Relaxed structures: P63/mmc Al5C3N(0001) on F-43m AlSb(111)B

7 cells of Al5C3N(0001) on 4 of AlSb(111)B, with [1-540] along [10-1]; the film is strained by −0.8% and −0.8% in the plane and +0.5% along its normal. The learned potential PET-MAD placed the film on the substrate, for up to three pairs of terminations. DFT then relaxed up to 6 Å on each side of the interface, with the rest of the substrate held and the rest of the film rigid, and the same atoms of each slab alone.

The strained slab of P63/mmc Al5C3N(0001) alone (70 Al, 42 C and 14 N atoms), relaxed in r2SCAN+rVV10:
126
Lattice="8.7189 0 0 4.3594 7.5508 0 0 0 32" pbc="T T F"
Al 4.035 0.891 6.572
Al 7.148 1.97 6.572
Al 10.263 3.048 6.572
Al 4.657 4.127 6.572
Al 7.771 5.205 6.572
Al 10.885 6.285 6.572
Al 5.28 7.363 6.572
C 7.771 0.172 6.81
C 2.167 1.25 6.81
C 5.28 2.33 6.81
C 8.394 3.408 6.81
C 2.789 4.487 6.81
C 5.903 5.566 6.81
C 9.017 6.644 6.81
Al 7.771 0.173 8.746
Al 2.167 1.252 8.746
Al 5.28 2.33 8.746
Al 8.394 3.409 8.746
Al 2.789 4.488 8.745
Al 5.903 5.566 8.746
Al 9.017 6.645 8.746
C 4.035 0.892 9.748
C 7.149 1.971 9.748
C 10.263 3.05 9.748
C 4.658 4.128 9.748
C 7.772 5.207 9.748
C 10.886 6.285 9.748
C 5.28 7.364 9.748
Al 5.903 0.533 10.744
Al 9.017 1.611 10.744
Al 3.412 2.69 10.744
Al 6.526 3.769 10.744
Al 9.64 4.848 10.744
Al 4.035 5.926 10.744
Al 7.149 7.005 10.744
C 5.904 0.534 12.661
C 9.018 1.613 12.661
C 3.413 2.692 12.661
C 6.527 3.77 12.661
C 9.641 4.849 12.661
C 4.036 5.928 12.661
C 7.149 7.006 12.661
Al 4.035 0.894 12.959
Al 7.149 1.973 12.959
Al 10.263 3.051 12.959
Al 4.658 4.13 12.959
Al 7.772 5.209 12.959
Al 10.886 6.287 12.959
Al 5.281 7.366 12.959
Al 5.903 0.535 14.96
N 4.035 0.894 14.961
Al 9.017 1.614 14.96
N 7.149 1.973 14.961
Al 3.412 2.692 14.96
N 10.263 3.052 14.961
Al 6.526 3.771 14.96
N 4.658 4.13 14.961
Al 9.64 4.85 14.96
N 7.772 5.209 14.961
Al 4.035 5.928 14.96
N 10.886 6.288 14.961
Al 7.149 7.007 14.96
N 5.281 7.366 14.961
Al 4.034 0.895 16.963
Al 7.148 1.973 16.963
Al 10.262 3.052 16.963
Al 4.657 4.131 16.963
Al 7.771 5.209 16.963
Al 10.885 6.288 16.963
Al 5.28 7.367 16.963
C 5.903 0.535 17.263
C 9.016 1.614 17.263
C 3.412 2.692 17.263
C 6.525 3.771 17.263
C 9.639 4.85 17.263
C 4.034 5.928 17.263
C 7.148 7.007 17.263
Al 5.904 0.535 19.18
Al 9.018 1.614 19.18
Al 3.413 2.692 19.18
Al 6.527 3.771 19.18
Al 9.641 4.85 19.18
Al 4.036 5.928 19.18
Al 7.149 7.007 19.18
C 4.035 0.895 20.176
C 7.149 1.974 20.176
C 10.263 3.052 20.176
C 4.658 4.131 20.176
C 7.772 5.21 20.176
C 10.886 6.288 20.176
C 5.281 7.367 20.176
Al 7.772 0.176 21.168
Al 2.167 1.254 21.168
Al 5.281 2.333 21.168
Al 8.395 3.412 21.168
Al 2.79 4.491 21.168
Al 5.903 5.569 21.168
Al 9.017 6.648 21.168
C 7.773 0.173 23.079
C 2.168 1.251 23.079
C 5.282 2.33 23.079
C 8.396 3.409 23.079
C 2.791 4.487 23.079
C 5.905 5.566 23.079
C 9.018 6.645 23.079
Al 4.035 0.892 23.404
Al 7.149 1.97 23.404
Al 10.263 3.049 23.404
Al 4.658 4.128 23.404
Al 7.772 5.206 23.404
Al 10.886 6.285 23.404
Al 5.281 7.364 23.404
Al 7.771 0.172 25.305
Al 2.166 1.251 25.305
Al 5.28 2.33 25.305
Al 8.394 3.409 25.305
Al 2.789 4.487 25.305
Al 5.903 5.566 25.305
Al 9.017 6.645 25.305
N 4.035 0.892 25.444
N 7.149 1.971 25.444
N 10.262 3.049 25.444
N 4.657 4.128 25.444
N 7.771 5.207 25.444
N 10.885 6.285 25.444
N 5.28 7.364 25.444

The interface (98 Al, 42 C, 14 N and 28 Sb atoms), relaxed in r2SCAN+rVV10:
182
Lattice="8.7189 0 0 4.3594 7.5508 0 0 0 57.6" pbc="T T F"
Sb 4.366 0.295 6.885
Al 8.725 2.696 6.928
Sb 2.45 3.615 6.884
Sb 6.287 3.62 6.886
Al 6.704 6.192 6.925
Al 10.739 6.187 6.932
Sb 4.363 7.543 7.019
Al 4.37 0.004 9.572
Al 2.187 3.78 9.57
Al 6.548 3.781 9.57
Al 0.009 0.005 9.726
Sb 2.207 1.273 10.535
Sb 6.532 1.274 10.535
Sb 4.367 5.019 10.534
Sb 8.728 5.04 10.512
Al 2.18 1.258 13.189
Al 6.539 1.258 13.189
Al 4.359 5.034 13.189
Al 8.719 5.034 13.189
Sb 4.359 2.517 14.079
Sb 8.719 2.517 14.079
Sb 6.539 6.292 14.079
Sb 10.899 6.292 14.079
Al 4.359 2.517 16.749
Al 8.719 2.517 16.749
Al 6.539 6.292 16.749
Al 10.899 6.292 16.749
Sb 0 0 17.639
Sb 4.359 0 17.639
Sb 2.18 3.775 17.639
Sb 6.539 3.775 17.639
Al 0 0 20.308
Al 4.359 0 20.308
Al 2.18 3.775 20.308
Al 6.539 3.775 20.308
Sb 2.18 1.258 21.198
Sb 6.539 1.258 21.198
Sb 4.359 5.034 21.198
Sb 8.719 5.034 21.198
Al 2.18 1.258 23.868
Al 6.539 1.258 23.868
Al 4.359 5.034 23.868
Al 8.719 5.034 23.868
Sb 8.719 2.517 24.464
Sb 4.361 2.523 24.838
Sb 6.535 6.292 24.838
Sb 10.903 6.29 24.84
Al 8.704 2.517 27.003
Al 4.356 2.457 27.555
Al 6.609 6.346 27.555
Al 10.836 6.335 27.558
Sb 8.716 0.15 28.343
Sb 6.663 3.726 28.335
Sb 10.767 3.704 28.328
Sb 4.364 0.015 28.585
Al 8.711 2.532 29.733
Al 4.34 0.018 31.357
N 8.7 2.535 31.628
N 2.489 0.369 31.819
N 5.568 1.446 31.821
N 9.321 5.791 31.82
N 3.113 3.616 31.868
N 6.196 4.708 31.866
N 12.427 6.833 31.868
Al 7.407 1.045 32.015
Al 1.917 2.162 32.016
Al 4.973 3.255 31.961
Al 8.053 4.399 32.013
Al 11.185 5.402 31.962
Al 5.578 6.5 31.96
Al 2.551 0.341 33.828
Al 5.512 1.406 33.828
Al 9.312 5.859 33.828
Al 3.104 3.63 33.88
Al 6.188 4.695 33.879
Al 12.443 6.833 33.879
Al 8.698 2.535 33.971
C 1.848 2.159 34.15
C 8.089 4.342 34.149
C 7.438 1.105 34.15
C 4.966 3.238 34.193
C 11.172 5.416 34.193
C 5.596 6.503 34.192
C 4.339 0.018 34.33
Al 7.425 1.089 36.095
Al 1.868 2.156 36.095
Al 4.966 3.24 36.104
Al 8.082 4.361 36.094
Al 11.174 5.415 36.104
Al 5.594 6.502 36.104
Al 4.338 0.018 36.176
C 2.47 0.378 37.11
C 5.584 1.457 37.11
C 8.698 2.536 37.11
C 3.093 3.615 37.11
C 6.207 4.693 37.11
C 9.321 5.772 37.11
C 12.435 6.851 37.11
Al 0.602 0.738 38.105
Al 3.716 1.817 38.105
Al 6.83 2.895 38.105
Al 9.944 3.974 38.105
Al 4.339 5.053 38.105
Al 7.453 6.131 38.105
Al 10.566 7.21 38.105
C 0.602 0.739 40.023
C 3.716 1.817 40.023
C 6.83 2.896 40.023
C 9.944 3.975 40.023
C 4.339 5.053 40.023
C 7.453 6.132 40.023
C 10.567 7.211 40.023
Al 2.471 0.379 40.322
Al 5.585 1.458 40.322
Al 8.699 2.537 40.322
Al 3.094 3.615 40.322
Al 6.208 4.694 40.322
Al 9.322 5.773 40.322
Al 12.435 6.851 40.322
N 2.471 0.379 42.324
Al 0.602 0.738 42.323
N 5.585 1.457 42.324
Al 3.716 1.816 42.323
N 8.698 2.536 42.324
Al 6.83 2.895 42.323
N 3.093 3.615 42.324
Al 9.944 3.974 42.323
N 6.207 4.693 42.324
Al 4.339 5.052 42.323
N 9.321 5.772 42.324
Al 7.453 6.131 42.323
N 12.435 6.851 42.324
Al 10.567 7.21 42.323
Al 2.471 0.378 44.326
Al 5.585 1.457 44.326
Al 8.699 2.535 44.326
Al 3.094 3.614 44.326
Al 6.208 4.693 44.326
Al 9.322 5.771 44.326
Al 12.436 6.85 44.326
C 0.603 0.738 44.626
C 3.717 1.816 44.626
C 6.83 2.895 44.626
C 9.944 3.974 44.626
C 4.339 5.052 44.626
C 7.453 6.131 44.626
C 10.567 7.21 44.626
Al 0.603 0.735 46.539
Al 3.717 1.813 46.539
Al 6.83 2.892 46.539
Al 9.944 3.971 46.539
Al 4.339 5.049 46.539
Al 7.453 6.128 46.539
Al 10.567 7.207 46.539
C 2.471 0.376 47.525
C 5.585 1.454 47.525
C 8.699 2.533 47.525
C 3.094 3.612 47.525
C 6.208 4.691 47.525
C 9.322 5.769 47.525
C 12.436 6.848 47.525
Al 4.342 0.016 48.536
Al 7.455 1.095 48.536
Al 1.851 2.174 48.536
Al 4.964 3.252 48.536
Al 8.078 4.331 48.536
Al 11.192 5.41 48.536
Al 5.587 6.488 48.536
C 4.336 0.016 50.476
C 7.45 1.095 50.476
C 1.845 2.174 50.476
C 4.959 3.252 50.476
C 8.073 4.331 50.476
C 11.187 5.41 50.476
C 5.582 6.488 50.476
Al 2.468 0.376 50.732
Al 5.582 1.454 50.732
Al 8.696 2.533 50.732
Al 3.091 3.612 50.732
Al 6.205 4.691 50.732
Al 9.319 5.769 50.732
Al 12.433 6.848 50.732

The strained slab of P63/mmc Al5C3N(0001) alone (70 Al, 42 C and 14 N atoms), relaxed in r2SCAN+rVV10:
126
Lattice="8.7189 0 0 4.3594 7.5508 0 0 0 32" pbc="T T F"
N 2.461 0.382 6.559
N 5.575 1.46 6.559
N 8.689 2.539 6.559
N 3.084 3.618 6.559
N 6.197 4.697 6.559
N 9.312 5.775 6.559
N 12.425 6.854 6.559
Al 4.329 0.022 6.695
Al 7.443 1.101 6.695
Al 1.838 2.18 6.695
Al 4.952 3.258 6.695
Al 8.066 4.337 6.695
Al 11.18 5.416 6.695
Al 5.575 6.495 6.695
Al 2.461 0.382 8.592
Al 5.575 1.461 8.592
Al 8.689 2.539 8.592
Al 3.084 3.618 8.592
Al 6.198 4.697 8.592
Al 9.311 5.775 8.592
Al 12.425 6.854 8.592
C 4.329 0.022 8.91
C 7.443 1.101 8.91
C 1.838 2.18 8.91
C 4.952 3.258 8.91
C 8.066 4.337 8.91
C 11.18 5.416 8.91
C 5.575 6.494 8.91
Al 4.329 0.023 10.824
Al 7.443 1.102 10.824
Al 1.838 2.181 10.824
Al 4.952 3.259 10.824
Al 8.066 4.338 10.824
Al 11.18 5.417 10.824
Al 5.575 6.495 10.824
C 2.461 0.383 11.822
C 5.575 1.462 11.822
C 8.689 2.541 11.822
C 3.084 3.62 11.822
C 6.198 4.698 11.822
C 9.312 5.777 11.822
C 12.425 6.856 11.822
Al 0.593 0.743 12.817
Al 3.707 1.822 12.817
Al 6.821 2.9 12.817
Al 9.934 3.979 12.817
Al 4.33 5.058 12.817
Al 7.443 6.136 12.817
Al 10.557 7.215 12.817
C 0.593 0.744 14.734
C 3.707 1.823 14.734
C 6.821 2.901 14.734
C 9.935 3.98 14.734
C 4.33 5.059 14.734
C 7.444 6.137 14.734
C 10.557 7.216 14.734
Al 2.462 0.384 15.033
Al 5.576 1.463 15.033
Al 8.69 2.542 15.033
Al 3.085 3.62 15.033
Al 6.199 4.699 15.033
Al 9.312 5.778 15.033
Al 12.426 6.856 15.033
N 2.462 0.384 17.036
Al 0.593 0.743 17.034
N 5.575 1.462 17.036
Al 3.707 1.821 17.034
N 8.689 2.541 17.036
Al 6.821 2.9 17.034
N 3.084 3.62 17.036
Al 9.935 3.979 17.034
N 6.198 4.698 17.036
Al 4.33 5.057 17.034
N 9.312 5.777 17.036
Al 7.444 6.136 17.034
N 12.426 6.856 17.036
Al 10.558 7.215 17.034
Al 2.462 0.383 19.038
Al 5.576 1.462 19.038
Al 8.69 2.541 19.038
Al 3.085 3.619 19.038
Al 6.199 4.698 19.038
Al 9.313 5.777 19.038
Al 12.427 6.855 19.038
C 0.593 0.743 19.337
C 3.707 1.821 19.337
C 6.821 2.9 19.337
C 9.935 3.979 19.337
C 4.33 5.057 19.337
C 7.444 6.136 19.337
C 10.558 7.215 19.337
Al 0.593 0.74 21.251
Al 3.707 1.818 21.251
Al 6.821 2.897 21.251
Al 9.935 3.976 21.251
Al 4.33 5.054 21.251
Al 7.444 6.133 21.251
Al 10.558 7.212 21.251
C 2.462 0.381 22.237
C 5.576 1.46 22.237
C 8.69 2.538 22.237
C 3.085 3.617 22.237
C 6.199 4.696 22.237
C 9.313 5.774 22.237
C 12.427 6.853 22.237
Al 4.332 0.021 23.248
Al 7.446 1.1 23.248
Al 1.841 2.179 23.248
Al 4.955 3.257 23.248
Al 8.069 4.336 23.248
Al 11.183 5.415 23.248
Al 5.578 6.493 23.248
C 4.327 0.021 25.188
C 7.441 1.1 25.188
C 1.836 2.179 25.188
C 4.95 3.257 25.188
C 8.064 4.336 25.188
C 11.178 5.415 25.188
C 5.573 6.493 25.188
Al 2.459 0.381 25.444
Al 5.573 1.46 25.444
Al 8.687 2.538 25.444
Al 3.082 3.617 25.444
Al 6.196 4.696 25.444
Al 9.31 5.774 25.444
Al 12.423 6.853 25.444

The interface (98 Al, 42 C, 14 N and 28 Sb atoms), relaxed in r2SCAN+rVV10:
182
Lattice="8.7189 0 0 4.3594 7.5508 0 0 0 60.48" pbc="T T F"
Sb 10.893 6.286 7.085
Al 10.906 4.044 8.78
Al 8.959 7.416 8.781
Al 12.836 7.406 8.77
Sb 2.177 1.254 9.305
Al 6.551 3.777 9.712
Sb 6.549 1.226 10.001
Sb 4.338 5.048 10.003
Sb 8.759 5.053 10.005
Al 2.179 1.258 12.27
Al 6.539 1.267 12.638
Al 4.367 5.029 12.64
Al 8.71 5.029 12.641
Sb 4.359 2.517 13.42
Sb 8.719 2.517 13.42
Sb 6.539 6.292 13.42
Sb 10.899 6.292 13.42
Al 4.359 2.517 16.09
Al 8.719 2.517 16.09
Al 6.539 6.292 16.09
Al 10.899 6.292 16.09
Sb 0 0 16.98
Sb 4.359 0 16.98
Sb 2.18 3.775 16.98
Sb 6.539 3.775 16.98
Al 0 0 19.649
Al 4.359 0 19.649
Al 2.18 3.775 19.649
Al 6.539 3.775 19.649
Sb 2.18 1.258 20.539
Sb 6.539 1.258 20.539
Sb 4.359 5.034 20.539
Sb 8.719 5.034 20.539
Al 2.18 1.258 23.209
Al 6.539 1.258 23.209
Al 4.359 5.034 23.209
Al 8.719 5.034 23.209
Sb 4.359 2.517 24.098
Sb 8.719 2.517 24.098
Sb 6.539 6.292 24.098
Sb 10.899 6.292 24.098
Al 8.682 2.537 26.773
Al 4.361 2.567 26.773
Al 6.552 6.285 26.772
Al 10.898 6.315 26.758
Sb 0.026 0.016 27.635
Sb 4.351 0.05 27.629
Sb 10.868 3.783 27.644
Sb 6.53 3.795 27.696
Al 12.38 7.139 30.147
Al 10.824 4.611 30.164
Al 9.415 7.223 30.153
Al 6.509 3.81 30.366
Sb 6.602 1.359 31.467
Sb 4.351 4.974 31.477
Sb 8.586 5.109 31.477
Al 7.045 0.656 34.347
Al 3.356 4.962 34.366
Al 8.928 6.005 34.36
Al 3.959 1.704 34.506
Al 9.561 2.812 34.499
Al 6.442 3.876 34.53
Al 5.807 7.11 34.5
C 5.2 0.247 34.761
C 2.091 1.355 34.752
C 7.704 2.436 34.78
C 4.585 3.497 34.789
C 10.221 4.595 34.766
C 7.067 5.67 34.782
C 3.945 6.768 34.762
Al 5.218 0.252 36.694
Al 2.094 1.354 36.705
Al 7.697 2.416 36.715
Al 4.575 3.517 36.721
Al 10.208 4.606 36.698
Al 7.092 5.674 36.716
Al 3.94 6.751 36.694
C 7.074 0.632 37.716
C 3.961 1.71 37.708
C 9.571 2.788 37.706
C 6.456 3.869 37.713
C 3.343 4.953 37.718
C 8.951 6.025 37.716
C 5.834 7.109 37.706
Al 8.949 0.988 38.704
Al 5.828 2.068 38.703
Al 2.712 3.15 38.705
Al 8.327 4.226 38.703
Al 5.21 5.314 38.703
Al 10.815 6.387 38.709
Al 7.704 7.471 38.704
C 8.947 0.993 40.622
C 5.833 2.071 40.622
C 2.719 3.15 40.622
C 8.324 4.229 40.622
C 5.21 5.308 40.622
C 10.815 6.386 40.622
C 7.701 7.465 40.622
Al 7.078 0.633 40.92
Al 3.964 1.712 40.92
Al 9.569 2.79 40.92
Al 6.455 3.869 40.92
Al 3.341 4.948 40.92
Al 8.946 6.027 40.92
Al 5.832 7.105 40.92
N 7.078 0.633 42.923
Al 8.946 0.992 42.922
N 3.964 1.712 42.923
Al 5.832 2.071 42.922
N 9.569 2.79 42.923
Al 2.718 3.15 42.922
N 6.455 3.869 42.923
Al 8.323 4.228 42.922
N 3.341 4.948 42.923
Al 5.209 5.307 42.922
N 8.946 6.026 42.923
Al 10.814 6.386 42.922
N 5.832 7.105 42.923
Al 7.7 7.464 42.922
Al 7.077 0.633 44.924
Al 3.963 1.711 44.924
Al 9.568 2.79 44.924
Al 6.454 3.869 44.924
Al 3.34 4.947 44.924
Al 8.945 6.026 44.924
Al 5.831 7.105 44.924
C 8.945 0.992 45.224
C 5.831 2.071 45.224
C 2.717 3.15 45.224
C 8.322 4.228 45.224
C 5.209 5.307 45.224
C 10.814 6.386 45.224
C 7.7 7.464 45.224
Al 8.947 0.992 47.142
Al 5.833 2.071 47.142
Al 2.719 3.15 47.142
Al 8.324 4.228 47.142
Al 5.21 5.307 47.142
Al 10.815 6.386 47.142
Al 7.701 7.464 47.142
C 7.078 0.632 48.137
C 3.964 1.711 48.137
C 9.569 2.79 48.137
C 6.455 3.869 48.137
C 3.341 4.947 48.137
C 8.946 6.026 48.137
C 5.832 7.104 48.137
Al 5.209 0.273 49.13
Al 2.095 1.351 49.13
Al 7.7 2.43 49.13
Al 4.587 3.509 49.13
Al 10.192 4.588 49.13
Al 7.078 5.666 49.13
Al 3.964 6.745 49.13
C 5.211 0.276 51.04
C 2.097 1.355 51.04
C 7.702 2.433 51.04
C 4.588 3.512 51.04
C 10.193 4.591 51.04
C 7.079 5.669 51.04
C 3.965 6.748 51.04
Al 7.078 0.635 51.366
Al 3.964 1.714 51.366
Al 9.569 2.793 51.366
Al 6.455 3.872 51.366
Al 3.341 4.95 51.366
Al 8.946 6.029 51.366
Al 5.832 7.108 51.366
Al 5.209 0.276 53.266
Al 2.095 1.355 53.266
Al 7.7 2.433 53.266
Al 4.586 3.512 53.266
Al 10.191 4.591 53.266
Al 7.077 5.669 53.266
Al 3.963 6.748 53.266
N 7.077 0.635 53.405
N 3.963 1.714 53.405
N 9.568 2.793 53.405
N 6.455 3.871 53.405
N 3.341 4.95 53.405
N 8.946 6.029 53.405
N 5.832 7.107 53.405
